Relaxed surfaces of MgGaAl2 (P4/mmm)

Miller indices refer to the conventional cell with roughly a = 4.1 Å, c = 4.2 Å. A slab's termination, or an adsorbate's site, needn't be the most stable one. Unless it was free, the lattice is the bulk crystal's, which may come from another functional.

A (001) slab (4 Al, 2 Ga and 2 Mg atoms), relaxed in RPBE with the first 4 atoms held:
8
Lattice="4.13 0 0 0 4.13 0 0 0 20.8249" pbc="T T F"
Al 2.065 0 9.328
Al 0 2.065 9.328
Mg 0 0 11.497
Ga 2.065 2.065 11.497
Mg 0 0 7.045
Ga 2.065 2.065 7.318
Al 2.065 0 13.668
Al 0 2.065 13.668

A (001) slab (4 Al, 2 Ga and 2 Mg atoms), relaxed in RPBE with the first 4 atoms held:
8
Lattice="4.13 0 0 0 4.13 0 0 0 20.8249" pbc="T T F"
Mg 0 0 5.795
Ga 2.065 2.065 6.068
Al 2.065 0 8.078
Al 0 2.065 8.078
Mg 0 0 10.278
Ga 2.065 2.065 10.395
Al 2.065 0 12.488
Al 0 2.065 12.488

A (001) slab (4 Al, 2 Ga and 2 Mg atoms), relaxed in RPBE with the first 4 atoms held:
8
Lattice="4.13 0 0 0 4.13 0 0 0 20.8249" pbc="T T F"
Al 2.065 0 5.907
Al 0 2.065 5.907
Mg 0 0 8.078
Ga 2.065 2.065 8.078
Al 2.065 0 10.32
Al 0 2.065 10.32
Ga 2.065 2.065 12.332
Mg 0 0 12.614

A (001) slab with Cl added as an adsorbate (16 Al, 1 Cl, 8 Ga and 8 Mg atoms), relaxed in RPBE with the first 16 atoms held:
33
Lattice="8.2599 0 0 0 8.2599 0 0 0 20.8249" pbc="T T F"
Al 2.065 0 5.907
Al 6.195 0 5.907
Al 0 2.065 5.907
Al 4.13 2.065 5.907
Al 2.065 4.13 5.907
Al 6.195 4.13 5.907
Al 0 6.195 5.907
Al 4.13 6.195 5.907
Mg 0 0 8.078
Mg 4.13 0 8.078
Ga 2.065 2.065 8.078
Ga 6.195 2.065 8.078
Mg 0 4.13 8.078
Mg 4.13 4.13 8.078
Ga 2.065 6.195 8.078
Ga 6.195 6.195 8.078
Al 4.13 2.066 10.294
Al 2.066 4.13 10.294
Al 6.193 4.13 10.294
Al 4.13 6.193 10.294
Al 2.046 0 10.36
Al 6.214 0 10.36
Al 0 2.046 10.36
Al 0 6.214 10.36
Ga 2.106 2.106 12.257
Ga 6.154 2.106 12.257
Ga 2.106 6.154 12.257
Ga 6.154 6.154 12.257
Mg 4.13 0 12.654
Mg 0 4.13 12.654
Mg 4.13 4.13 12.658
Mg 0 0 12.866
Cl 0 0 15.131

A (001) slab with Cl added as an adsorbate (16 Al, 1 Cl, 8 Ga and 8 Mg atoms), relaxed in RPBE with the first 16 atoms held:
33
Lattice="8.2599 0 0 0 8.2599 0 0 0 20.8249" pbc="T T F"
Al 2.065 0 5.907
Al 6.195 0 5.907
Al 0 2.065 5.907
Al 4.13 2.065 5.907
Al 2.065 4.13 5.907
Al 6.195 4.13 5.907
Al 0 6.195 5.907
Al 4.13 6.195 5.907
Mg 0 0 8.078
Mg 4.13 0 8.078
Ga 2.065 2.065 8.078
Ga 6.195 2.065 8.078
Mg 0 4.13 8.078
Mg 4.13 4.13 8.078
Ga 2.065 6.195 8.078
Ga 6.195 6.195 8.078
Al 2.065 4.12 10.142
Al 6.195 4.123 10.317
Al 2.065 8.252 10.345
Al 4.197 2.027 10.355
Al 8.193 2.027 10.355
Al 4.197 6.218 10.353
Al 8.193 6.218 10.353
Al 6.195 8.252 10.351
Ga 2.065 2.32 12.133
Ga 2.065 5.921 12.129
Ga 6.195 1.85 12.424
Ga 6.195 6.386 12.418
Mg 4.297 4.121 12.629
Mg 8.093 4.121 12.629
Mg 0.305 8.251 12.903
Mg 3.824 8.251 12.903
Cl 2.065 8.25 14.712

A (001) slab with OH added as an adsorbate (16 Al, 8 Ga, 1 H, 8 Mg and 1 O atoms), relaxed in RPBE with the first 16 atoms held:
34
Lattice="8.2599 0 0 0 8.2599 0 0 0 20.8249" pbc="T T F"
Mg 0 0 5.795
Mg 4.13 0 5.795
Mg 0 4.13 5.795
Mg 4.13 4.13 5.795
Ga 2.065 2.065 6.068
Ga 6.195 2.065 6.068
Ga 2.065 6.195 6.068
Ga 6.195 6.195 6.068
Al 2.065 0 8.078
Al 6.195 0 8.078
Al 0 2.065 8.078
Al 4.13 2.065 8.078
Al 2.065 4.13 8.078
Al 6.195 4.13 8.078
Al 0 6.195 8.078
Al 4.13 6.195 8.078
Ga 6.221 6.212 9.946
Ga 2.007 6.192 10.05
Ga 2.082 2.141 10.091
Ga 6.148 1.99 10.236
Mg 0.012 8.231 10.332
Mg 4.179 4.203 10.387
Mg 8.195 4.175 10.449
Mg 4.093 8.086 10.402
Al 4.147 1.948 12.363
Al 2.011 0.452 12.494
Al 8.179 2.004 12.473
Al 5.549 6.078 12.513
Al 6.194 0.327 12.61
Al 2.877 5.934 12.581
Al 2.057 3.458 12.657
Al 6.144 3.575 12.76
O 2.052 7.246 13.696
H 2.39 7.36 14.602

A (001) slab with OH added as an adsorbate (16 Al, 8 Ga, 1 H, 8 Mg and 1 O atoms), relaxed in RPBE with the first 16 atoms held:
34
Lattice="8.2599 0 0 0 8.2599 0 0 0 20.8249" pbc="T T F"
Al 2.065 0 5.907
Al 6.195 0 5.907
Al 0 2.065 5.907
Al 4.13 2.065 5.907
Al 2.065 4.13 5.907
Al 6.195 4.13 5.907
Al 0 6.195 5.907
Al 4.13 6.195 5.907
Mg 0 0 8.078
Mg 4.13 0 8.078
Ga 2.065 2.065 8.078
Ga 6.195 2.065 8.078
Mg 0 4.13 8.078
Mg 4.13 4.13 8.078
Ga 2.065 6.195 8.078
Ga 6.195 6.195 8.078
Al 2.065 4.207 10.061
Al 6.195 4.114 10.241
Al 2.065 0.021 10.253
Al 6.195 0.21 10.277
Al 4.313 6.324 10.357
Al 8.077 6.324 10.357
Al 0.101 2.151 10.455
Al 4.029 2.151 10.455
Ga 2.065 5.956 12.091
Ga 6.195 1.969 12.433
Ga 2.065 3.052 12.472
Ga 6.195 6.886 12.541
Mg 4.556 4.424 12.69
Mg 7.834 4.424 12.69
Mg 0.446 0.18 12.824
Mg 3.684 0.18 12.824
O 2.065 0.311 14.021
H 2.065 0.863 14.819

A (001) slab (16 Al, 8 Ga and 8 Mg atoms), relaxed in RPBE with the first 16 atoms held:
32
Lattice="8.2599 0 0 0 8.2599 0 0 0 20.8249" pbc="T T F"
Al 2.065 0 5.907
Al 6.195 0 5.907
Al 0 2.065 5.907
Al 4.13 2.065 5.907
Al 2.065 4.13 5.907
Al 6.195 4.13 5.907
Al 0 6.195 5.907
Al 4.13 6.195 5.907
Mg 0 0 8.078
Mg 4.13 0 8.078
Ga 2.065 2.065 8.078
Ga 6.195 2.065 8.078
Mg 0 4.13 8.078
Mg 4.13 4.13 8.078
Ga 2.065 6.195 8.078
Ga 6.195 6.195 8.078
Al 2.065 0.004 10.313
Al 6.195 0.004 10.313
Al 0 2.068 10.313
Al 4.13 2.068 10.313
Al 2.065 4.133 10.313
Al 6.195 4.135 10.313
Al 0 6.198 10.313
Al 4.13 6.198 10.313
Ga 2.065 2.069 12.303
Ga 6.195 2.07 12.301
Ga 2.065 6.199 12.301
Ga 6.195 6.2 12.303
Mg 0 0.004 12.605
Mg 4.13 0.004 12.605
Mg 0 4.134 12.604
Mg 4.13 4.134 12.604
